Relaxed structures from a DFT study of EtSH adsorbed on Ge(100)-(2×1), with one H on each dimer atom

They can include metastable forms and reference structures, such as a clean host or a free molecule. Learned potentials proposed many of the starting structures, and made any amorphous part.

A slab (C2Ge56H30S), relaxed in r2SCAN+rVV10 with the first 32 atoms held:
89
Lattice="11.3135 0 0 0 11.3135 0 0 0 32" pbc="T T F"
H 3.677 0.849 5.007
H 9.331 0.846 5
H 4.808 1.98 5.007
H 10.467 1.982 5
H 0.846 3.674 5
H 6.505 3.677 5.007
H 1.982 4.811 5
H 7.637 4.808 5.007
H 3.674 6.503 5
H 9.334 6.505 5.007
H 4.811 7.639 5
H 10.465 7.637 5.007
H 0.849 9.334 5.007
H 6.503 9.331 5
H 1.98 10.465 5.007
H 7.639 10.467 5
Ge 2.828 0 5.937
Ge 8.485 0 5.937
Ge 0 2.828 5.937
Ge 5.657 2.828 5.937
Ge 2.828 5.657 5.937
Ge 8.485 5.657 5.937
Ge 0 8.485 5.937
Ge 5.657 8.485 5.937
Ge 1.414 1.414 7.352
Ge 7.071 1.414 7.352
Ge 4.243 4.243 7.352
Ge 9.899 4.243 7.352
Ge 1.414 7.071 7.352
Ge 7.071 7.071 7.352
Ge 4.243 9.899 7.352
Ge 9.899 9.899 7.352
Ge 11.291 0.02 8.758
Ge 8.505 2.807 8.758
Ge 2.808 2.852 8.758
Ge 0.026 5.634 8.757
Ge 5.633 5.678 8.759
Ge 2.85 8.46 8.758
Ge 8.464 8.507 8.757
Ge 5.678 11.294 8.758
Ge 4.245 1.42 10.085
Ge 7.066 4.24 10.085
Ge 9.906 7.073 10.08
Ge 1.413 9.893 10.082
Ge 7.07 9.899 10.249
Ge 9.899 1.415 10.25
Ge 1.422 4.248 10.256
Ge 4.237 7.065 10.257
Ge 8.491 5.654 11.432
Ge 2.83 11.311 11.433
Ge 5.646 2.84 11.46
Ge 0.005 8.479 11.453
Ge 8.483 0 11.707
Ge 0.004 2.832 11.703
Ge 2.828 5.658 11.737
Ge 5.653 8.483 11.704
Ge 1.498 1.332 12.982
Ge 6.987 1.493 12.996
Ge 4.319 4.165 13.044
Ge 9.826 4.329 12.991
Ge 7.159 6.99 12.981
Ge 1.33 7.152 13.03
Ge 9.977 9.818 12.995
Ge 4.158 9.979 12.993
Ge 7.973 3.349 14.246
Ge 6.223 5.122 14.25
Ge 0.522 10.797 14.247
Ge 5.126 0.523 14.254
Ge 3.352 2.278 14.262
Ge 10.767 6.189 14.271
Ge 9.009 7.957 14.251
Ge 2.288 9.039 14.261
H 5.502 0.141 15.697
H 2.937 2.594 15.706
H 8.346 2.982 15.694
H 5.933 5.529 15.706
H 11.1 5.806 15.719
H 8.615 8.334 15.691
H 2.663 8.711 15.716
H 0.151 11.181 15.691
H 3.874 6.563 16.047
S 2.854 5.759 16.391
H 4.51 4.081 16.883
C 3.818 4.671 17.489
H 3.079 3.981 17.898
H 5.282 6.106 18.167
C 4.546 5.419 18.588
H 5.075 4.718 19.238
H 3.851 6.001 19.194

A slab (C2Ge56H30S), relaxed in r2SCAN+rVV10 with the first 32 atoms held:
89
Lattice="11.3135 0 0 0 11.3135 0 0 0 32" pbc="T T F"
H 3.677 0.849 5.007
H 9.331 0.846 5
H 4.808 1.98 5.007
H 10.467 1.982 5
H 0.846 3.674 5
H 6.505 3.677 5.007
H 1.982 4.811 5
H 7.637 4.808 5.007
H 3.674 6.503 5
H 9.334 6.505 5.007
H 4.811 7.639 5
H 10.465 7.637 5.007
H 0.849 9.334 5.007
H 6.503 9.331 5
H 1.98 10.465 5.007
H 7.639 10.467 5
Ge 2.828 0 5.937
Ge 8.485 0 5.937
Ge 0 2.828 5.937
Ge 5.657 2.828 5.937
Ge 2.828 5.657 5.937
Ge 8.485 5.657 5.937
Ge 0 8.485 5.937
Ge 5.657 8.485 5.937
Ge 1.414 1.414 7.352
Ge 7.071 1.414 7.352
Ge 4.243 4.243 7.352
Ge 9.899 4.243 7.352
Ge 1.414 7.071 7.352
Ge 7.071 7.071 7.352
Ge 4.243 9.899 7.352
Ge 9.899 9.899 7.352
Ge 11.292 0.021 8.758
Ge 8.506 2.807 8.758
Ge 2.807 2.852 8.757
Ge 0.024 5.635 8.758
Ge 5.634 5.678 8.759
Ge 2.851 8.46 8.758
Ge 8.464 8.506 8.757
Ge 5.678 11.293 8.758
Ge 4.245 1.419 10.083
Ge 7.069 4.241 10.086
Ge 9.902 7.071 10.082
Ge 1.413 9.895 10.082
Ge 9.9 1.416 10.251
Ge 1.42 4.247 10.255
Ge 4.238 7.065 10.257
Ge 7.069 9.898 10.25
Ge 8.489 5.655 11.44
Ge 0.004 8.479 11.449
Ge 2.829 11.312 11.435
Ge 5.651 2.835 11.454
Ge 8.484 0 11.705
Ge 0.004 2.833 11.707
Ge 2.829 5.655 11.732
Ge 5.655 8.48 11.707
Ge 1.498 1.332 12.988
Ge 6.992 1.494 12.995
Ge 4.325 4.161 13.032
Ge 9.823 4.328 12.999
Ge 7.153 6.986 12.993
Ge 1.328 7.149 13.02
Ge 9.978 9.819 12.992
Ge 4.16 9.978 12.991
Ge 2.288 9.031 14.248
Ge 0.524 10.792 14.246
Ge 5.133 0.52 14.251
Ge 3.362 2.275 14.259
Ge 7.967 3.352 14.252
Ge 6.209 5.12 14.263
Ge 10.768 6.195 14.27
Ge 9.008 7.961 14.252
H 5.506 0.138 15.695
H 2.968 2.597 15.71
H 8.345 2.974 15.695
H 5.881 5.503 15.714
H 11.113 5.826 15.721
H 8.623 8.341 15.694
H 2.662 8.698 15.7
H 0.153 11.169 15.692
S 2.716 5.4 16.486
H 4.51 7.761 16.835
H 3.768 4.661 16.875
H 2.107 7.409 17.525
C 2.884 6.683 17.771
C 4.253 7.333 17.806
H 5.024 6.605 18.064
H 4.278 8.13 18.553
H 2.625 6.245 18.736

A slab (C2Ge56H30S), relaxed in r2SCAN+rVV10 with the first 32 atoms held:
89
Lattice="11.3135 0 0 0 11.3135 0 0 0 32" pbc="T T F"
H 3.677 0.849 5.007
H 9.331 0.846 5
H 4.808 1.98 5.007
H 10.467 1.982 5
H 0.846 3.674 5
H 6.505 3.677 5.007
H 1.982 4.811 5
H 7.637 4.808 5.007
H 3.674 6.503 5
H 9.334 6.505 5.007
H 4.811 7.639 5
H 10.465 7.637 5.007
H 0.849 9.334 5.007
H 6.503 9.331 5
H 1.98 10.465 5.007
H 7.639 10.467 5
Ge 2.828 0 5.937
Ge 8.485 0 5.937
Ge 0 2.828 5.937
Ge 5.657 2.828 5.937
Ge 2.828 5.657 5.937
Ge 8.485 5.657 5.937
Ge 0 8.485 5.937
Ge 5.657 8.485 5.937
Ge 1.414 1.414 7.352
Ge 7.071 1.414 7.352
Ge 4.243 4.243 7.352
Ge 9.899 4.243 7.352
Ge 1.414 7.071 7.352
Ge 7.071 7.071 7.352
Ge 4.243 9.899 7.352
Ge 9.899 9.899 7.352
Ge 11.293 0.021 8.758
Ge 2.807 2.85 8.757
Ge 8.507 2.808 8.758
Ge 0.021 5.635 8.757
Ge 5.635 5.681 8.759
Ge 2.852 8.463 8.758
Ge 8.461 8.507 8.758
Ge 5.678 11.29 8.758
Ge 4.241 1.41 10.082
Ge 7.072 4.246 10.084
Ge 9.897 7.07 10.082
Ge 1.419 9.902 10.084
Ge 1.416 4.245 10.25
Ge 9.899 1.414 10.251
Ge 4.247 7.076 10.257
Ge 7.064 9.893 10.255
Ge 5.657 2.826 11.437
Ge 0.001 8.485 11.437
Ge 8.482 5.662 11.451
Ge 2.838 11.307 11.454
Ge 0.003 2.83 11.705
Ge 2.831 5.661 11.71
Ge 5.654 8.486 11.733
Ge 8.479 11.31 11.703
Ge 1.497 1.335 12.994
Ge 6.984 1.489 12.993
Ge 4.324 4.157 12.993
Ge 9.822 4.323 12.994
Ge 7.153 6.989 13.023
Ge 1.333 7.158 12.997
Ge 9.979 9.819 12.987
Ge 4.162 9.982 13.032
Ge 7.966 3.342 14.245
Ge 6.2 5.098 14.25
Ge 0.518 10.792 14.247
Ge 5.127 0.542 14.273
Ge 3.357 2.301 14.256
Ge 10.79 6.184 14.254
Ge 9.034 7.955 14.257
Ge 2.277 9.028 14.26
H 5.512 0.204 15.72
H 2.978 2.69 15.697
H 8.337 2.969 15.692
H 5.831 5.412 15.71
H 11.167 5.81 15.699
H 8.695 8.346 15.707
H 2.596 8.66 15.716
H 0.135 11.167 15.69
H 6.549 7.579 16.33
S 5.569 8.466 16.571
H 4.044 6.605 16.681
C 4.449 7.303 17.417
H 3.623 7.929 17.759
H 5.929 5.954 18.226
C 5.103 6.576 18.575
H 4.379 5.924 19.071
H 5.496 7.281 19.307

A slab (C2Ge56H30S), relaxed in r2SCAN+rVV10 with the first 32 atoms held:
89
Lattice="11.3135 0 0 0 11.3135 0 0 0 32" pbc="T T F"
H 3.677 0.849 5.007
H 9.331 0.846 5
H 4.808 1.98 5.007
H 10.467 1.982 5
H 0.846 3.674 5
H 6.505 3.677 5.007
H 1.982 4.811 5
H 7.637 4.808 5.007
H 3.674 6.503 5
H 9.334 6.505 5.007
H 4.811 7.639 5
H 10.465 7.637 5.007
H 0.849 9.334 5.007
H 6.503 9.331 5
H 1.98 10.465 5.007
H 7.639 10.467 5
Ge 2.828 0 5.937
Ge 8.485 0 5.937
Ge 0 2.828 5.937
Ge 5.657 2.828 5.937
Ge 2.828 5.657 5.937
Ge 8.485 5.657 5.937
Ge 0 8.485 5.937
Ge 5.657 8.485 5.937
Ge 1.414 1.414 7.352
Ge 7.071 1.414 7.352
Ge 4.243 4.243 7.352
Ge 9.899 4.243 7.352
Ge 1.414 7.071 7.352
Ge 7.071 7.071 7.352
Ge 4.243 9.899 7.352
Ge 9.899 9.899 7.352
Ge 11.289 0.022 8.758
Ge 8.507 2.804 8.757
Ge 2.808 2.851 8.757
Ge 0.022 5.637 8.758
Ge 5.635 5.678 8.758
Ge 2.848 8.463 8.757
Ge 8.464 8.509 8.758
Ge 5.682 11.291 8.758
Ge 4.248 1.416 10.081
Ge 7.069 4.237 10.082
Ge 9.902 7.076 10.085
Ge 1.409 9.897 10.083
Ge 9.895 1.411 10.257
Ge 1.414 4.243 10.251
Ge 4.241 7.071 10.251
Ge 7.077 9.903 10.256
Ge 8.487 5.654 11.435
Ge 2.831 11.312 11.433
Ge 5.662 2.822 11.453
Ge 11.305 8.495 11.457
Ge 8.485 0.002 11.731
Ge 11.312 2.828 11.707
Ge 2.827 5.657 11.711
Ge 5.657 8.488 11.704
Ge 1.5 1.331 12.985
Ge 6.986 1.493 13.026
Ge 4.323 4.16 12.999
Ge 9.816 4.324 12.995
Ge 7.152 6.986 12.984
Ge 1.331 7.154 13
Ge 9.98 9.826 13.033
Ge 4.163 9.984 12.991
Ge 5.112 0.528 14.268
Ge 3.353 2.297 14.253
Ge 7.952 3.371 14.262
Ge 6.185 5.133 14.252
Ge 10.78 6.186 14.256
Ge 9.007 7.944 14.253
Ge 2.306 9.015 14.252
Ge 0.553 10.788 14.26
H 5.453 0.14 15.714
H 2.965 2.673 15.694
H 8.333 3.032 15.713
H 5.813 5.518 15.695
H 11.152 5.808 15.702
H 8.594 8.272 15.697
H 2.687 8.64 15.696
H 0.233 11.19 15.706
S 8.465 0.128 16.565
H 9.435 0.977 16.944
H 10.402 9.189 17.05
H 7.984 9.444 17.684
C 8.709 10.229 17.906
C 10.114 9.666 17.988
H 10.84 10.453 18.199
H 10.178 8.923 18.787
H 8.409 10.69 18.848
